Relaxed structures: Cd(0001) on KBr(001) (rock salt structure)

The metal film is strained to fit the substrate, and the learned potential PET-MAD placed it. DFT then relaxed the substrate's upper half and the film's two nearest planes, with the rest of the film rigid.

The interface (18 Br, 68 Cd and 18 K atoms), relaxed in r2SCAN+rVV10:
104
Lattice="4.6221 9.2442 0 -9.2442 9.2442 0 0 0 29.768" pbc="T T F"
K 0.002 4.617 5.517
Br -2.311 6.929 5.5
Br 2.312 6.929 5.5
K -4.62 9.239 5.517
K 0.002 9.239 5.517
Br -6.933 11.551 5.5
Br -2.311 11.551 5.5
Br 2.311 11.551 5.5
K -4.62 13.861 5.517
K 0.002 13.861 5.517
Br -2.311 16.173 5.5
K -4.62 18.483 5.517
Br 0 0 8.8
K -2.311 2.311 8.8
Br -4.622 4.622 8.8
Br 0 4.622 8.8
K -6.933 6.933 8.8
K -2.311 6.933 8.8
K 2.311 6.933 8.8
Br -4.622 9.244 8.8
Br 0 9.244 8.8
K -6.933 11.555 8.8
K -2.311 11.555 8.8
Br -4.622 13.866 8.8
K 0.007 4.641 12.137
Br -2.311 6.926 12.128
K -4.641 9.22 12.139
K -0.01 9.249 12.12
Br -6.947 11.559 12.132
K -0.002 13.854 12.12
Br -2.307 16.141 12.149
Br -2.293 2.328 12.187
Br 2.299 6.962 12.185
K -9.219 9.24 12.165
Br -2.319 11.518 12.167
K -4.629 13.848 12.169
Cd -2.017 2.935 15.412
Cd 1.804 7.286 15.431
Cd -2.291 10.583 15.506
Cd -6.103 6.232 15.602
Cd 0.974 2.4 15.673
Cd -3.098 5.662 15.747
Cd -1.195 7.847 15.717
Cd -5.278 11.118 15.814
Cd -0.12 5.124 15.921
Cd -4.172 8.393 15.899
Cd -7.177 8.939 15.863
Cd 3.673 9.479 15.931
Cd 0.711 10.012 15.901
Cd -0.374 12.733 15.887
Cd -3.354 13.288 15.902
Cd -6.373 13.832 15.886
Cd -4.466 16.003 15.857
Cd -0.637 1.874 18.632
Cd 1.265 4.036 18.599
Cd -1.722 4.577 18.627
Cd -4.703 5.129 18.645
Cd 0.19 6.766 18.622
Cd -2.796 7.296 18.572
Cd -5.792 7.84 18.624
Cd 2.082 8.929 18.621
Cd -0.906 9.473 18.627
Cd 1.009 11.656 18.604
Cd -1.984 12.184 18.601
Cd -4.978 12.737 18.643
Cd -6.078 15.463 18.647
Cd -4.166 17.633 18.632
Cd -3.881 10.02 18.65
Cd -6.886 10.568 18.652
Cd -3.066 14.916 18.652
Cd 0.986 2.402 21.372
Cd -2.004 2.946 21.372
Cd -0.101 5.121 21.372
Cd -3.092 5.665 21.372
Cd -6.083 6.209 21.372
Cd 1.802 7.296 21.372
Cd -1.189 7.84 21.372
Cd -4.18 8.384 21.372
Cd -7.17 8.928 21.372
Cd 3.705 9.471 21.372
Cd 0.714 10.015 21.372
Cd -2.276 10.559 21.372
Cd -5.267 11.103 21.372
Cd -0.373 12.734 21.372
Cd -3.364 13.278 21.372
Cd -6.355 13.822 21.372
Cd -4.451 15.997 21.372
Cd -0.645 1.859 24.158
Cd 1.258 4.034 24.158
Cd -1.733 4.577 24.158
Cd -4.723 5.121 24.158
Cd 0.171 6.752 24.158
Cd -2.82 7.296 24.158
Cd -5.811 7.84 24.158
Cd 2.074 8.928 24.158
Cd -0.917 9.471 24.158
Cd -3.908 10.015 24.158
Cd -6.898 10.559 24.158
Cd 0.986 11.646 24.158
Cd -2.005 12.19 24.158
Cd -4.995 12.734 24.158
Cd -3.092 14.909 24.158
Cd -6.083 15.453 24.158
Cd -4.18 17.628 24.158

The substrate's slab alone (18 Br and 18 K atoms), relaxed in r2SCAN+rVV10:
36
Lattice="4.6221 9.2442 0 -9.2442 9.2442 0 0 0 29.768" pbc="T T F"
K 0.002 4.617 5.517
Br -2.311 6.929 5.5
Br 2.312 6.929 5.5
K -4.62 9.239 5.517
K 0.002 9.239 5.517
Br -6.933 11.551 5.5
Br -2.311 11.551 5.5
Br 2.311 11.551 5.5
K -4.62 13.861 5.517
K 0.002 13.861 5.517
Br -2.311 16.173 5.5
K -4.62 18.483 5.517
Br 0 0 8.8
K -2.311 2.311 8.8
Br -4.622 4.622 8.8
Br 0 4.622 8.8
K -6.933 6.933 8.8
K -2.311 6.933 8.8
K 2.311 6.933 8.8
Br -4.622 9.244 8.8
Br 0 9.244 8.8
K -6.933 11.555 8.8
K -2.311 11.555 8.8
Br -4.622 13.866 8.8
K 0.001 4.62 12.031
K -9.241 9.242 12.02
K -4.625 9.24 12.033
K -0.002 9.242 12.034
K -4.623 13.863 12.019
K -0.002 13.865 12.036
Br -2.311 6.929 12.08
Br 2.31 6.933 12.063
Br -2.31 11.55 12.07
Br -6.934 11.553 12.074
Br 2.311 11.553 12.067
Br -2.311 16.172 12.071

The strained film alone (68 Cd atoms), relaxed in r2SCAN+rVV10:
68
Lattice="4.6221 9.2442 0 -9.2442 9.2442 0 0 0 29.768" pbc="T T F"
Cd -2.014 2.944 15.711
Cd 1.793 7.288 15.711
Cd -2.288 10.558 15.74
Cd 0.979 2.395 15.783
Cd -3.104 5.664 15.799
Cd -6.098 6.209 15.764
Cd -1.2 7.836 15.791
Cd 0.704 10.01 15.85
Cd -5.28 11.1 15.779
Cd -0.382 12.732 15.847
Cd -4.461 15.991 15.809
Cd -0.112 5.118 15.865
Cd -4.188 8.379 15.851
Cd -7.18 8.924 15.852
Cd 3.694 9.467 15.86
Cd -3.372 13.272 15.859
Cd -6.364 13.815 15.852
Cd -0.632 1.862 18.632
Cd 1.273 4.032 18.618
Cd -1.717 4.574 18.624
Cd -4.704 5.122 18.634
Cd 0.191 6.755 18.625
Cd -2.798 7.295 18.615
Cd -5.79 7.838 18.63
Cd 2.088 8.924 18.616
Cd -0.902 9.473 18.628
Cd -3.885 10.017 18.629
Cd -6.879 10.561 18.637
Cd 1.011 11.647 18.62
Cd -1.985 12.187 18.623
Cd -4.977 12.734 18.632
Cd -3.071 14.913 18.636
Cd -6.069 15.457 18.637
Cd -4.164 17.629 18.628
Cd 0.986 2.402 21.372
Cd -2.004 2.946 21.372
Cd -0.101 5.121 21.372
Cd -3.092 5.665 21.372
Cd -6.083 6.209 21.372
Cd 1.802 7.296 21.372
Cd -1.189 7.84 21.372
Cd -4.18 8.384 21.372
Cd -7.17 8.928 21.372
Cd 3.705 9.471 21.372
Cd 0.714 10.015 21.372
Cd -2.276 10.559 21.372
Cd -5.267 11.103 21.372
Cd -0.373 12.734 21.372
Cd -3.364 13.278 21.372
Cd -6.355 13.822 21.372
Cd -4.451 15.997 21.372
Cd -0.645 1.859 24.158
Cd 1.258 4.034 24.158
Cd -1.733 4.577 24.158
Cd -4.723 5.121 24.158
Cd 0.171 6.752 24.158
Cd -2.82 7.296 24.158
Cd -5.811 7.84 24.158
Cd 2.074 8.928 24.158
Cd -0.917 9.471 24.158
Cd -3.908 10.015 24.158
Cd -6.898 10.559 24.158
Cd 0.986 11.646 24.158
Cd -2.005 12.19 24.158
Cd -4.995 12.734 24.158
Cd -3.092 14.909 24.158
Cd -6.083 15.453 24.158
Cd -4.18 17.628 24.158

The substrate's slab alone (18 Br and 18 K atoms), relaxed in r2SCAN+rVV10:
36
Lattice="4.6221 9.2442 0 -9.2442 9.2442 0 0 0 29.768" pbc="T T F"
K 0.002 4.617 5.517
Br -2.311 6.929 5.5
Br 2.312 6.929 5.5
K -4.62 9.239 5.517
K 0.002 9.239 5.517
Br -6.933 11.551 5.5
Br -2.311 11.551 5.5
Br 2.311 11.551 5.5
K -4.62 13.861 5.517
K 0.002 13.861 5.517
Br -2.311 16.173 5.5
K -4.62 18.483 5.517
Br 0 0 8.8
K -2.311 2.311 8.8
Br -4.622 4.622 8.8
Br 0 4.622 8.8
K -6.933 6.933 8.8
K -2.311 6.933 8.8
K 2.311 6.933 8.8
Br -4.622 9.244 8.8
Br 0 9.244 8.8
K -6.933 11.555 8.8
K -2.311 11.555 8.8
Br -4.622 13.866 8.8
K 0.001 0.001 12.086
K -4.621 4.623 12.086
K 0.001 4.623 12.086
Br -2.316 6.932 12.097
Br 2.306 6.932 12.097
K -4.621 9.245 12.086
K 0.001 9.245 12.086
Br -6.938 11.554 12.097
Br -2.316 11.554 12.097
Br 2.306 11.554 12.097
K -4.621 13.867 12.086
Br -2.316 16.176 12.097

The strained film alone (68 Cd atoms), relaxed in r2SCAN+rVV10:
68
Lattice="4.6221 9.2442 0 -9.2442 9.2442 0 0 0 29.768" pbc="T T F"
Cd 0.98 2.411 14.313
Cd -2.011 2.955 14.313
Cd -0.108 5.13 14.313
Cd -3.098 5.674 14.313
Cd -6.089 6.218 14.313
Cd 1.796 7.305 14.313
Cd -1.195 7.849 14.313
Cd -4.186 8.393 14.313
Cd -7.177 8.936 14.313
Cd 3.699 9.48 14.313
Cd 0.708 10.024 14.313
Cd -2.283 10.568 14.313
Cd -5.273 11.112 14.313
Cd -0.38 12.743 14.313
Cd -3.37 13.287 14.313
Cd -6.361 13.83 14.313
Cd -4.458 16.005 14.313
Cd -0.619 1.845 17.144
Cd 1.284 4.02 17.144
Cd -1.707 4.564 17.144
Cd -4.697 5.107 17.144
Cd 0.197 6.739 17.144
Cd -2.794 7.283 17.144
Cd -5.785 7.826 17.144
Cd 2.1 8.914 17.144
Cd -0.891 9.458 17.144
Cd -3.882 10.001 17.144
Cd -6.872 10.545 17.144
Cd 1.012 11.633 17.144
Cd -1.979 12.177 17.144
Cd -4.969 12.72 17.144
Cd -3.066 14.895 17.144
Cd -6.057 15.439 17.144
Cd -4.154 17.614 17.144
Cd 0.994 2.401 19.901
Cd -1.997 2.944 19.901
Cd -0.094 5.12 19.901
Cd -3.084 5.663 19.901
Cd -6.075 6.207 19.901
Cd 1.81 7.295 19.901
Cd -1.181 7.838 19.901
Cd -4.172 8.382 19.901
Cd -7.163 8.926 19.901
Cd 3.713 9.47 19.901
Cd 0.722 10.014 19.901
Cd -2.269 10.557 19.901
Cd -5.259 11.101 19.901
Cd -0.365 12.732 19.901
Cd -3.356 13.276 19.901
Cd -6.347 13.82 19.901
Cd -4.444 15.995 19.901
Cd -0.637 1.857 22.686
Cd 1.266 4.032 22.686
Cd -1.725 4.576 22.686
Cd -4.716 5.12 22.686
Cd 0.178 6.751 22.686
Cd -2.812 7.295 22.686
Cd -5.803 7.838 22.686
Cd 2.081 8.926 22.686
Cd -0.909 9.47 22.686
Cd -3.9 10.014 22.686
Cd -6.891 10.557 22.686
Cd 0.994 11.645 22.686
Cd -1.997 12.189 22.686
Cd -4.988 12.732 22.686
Cd -3.084 14.908 22.686
Cd -6.075 15.451 22.686
Cd -4.172 17.626 22.686
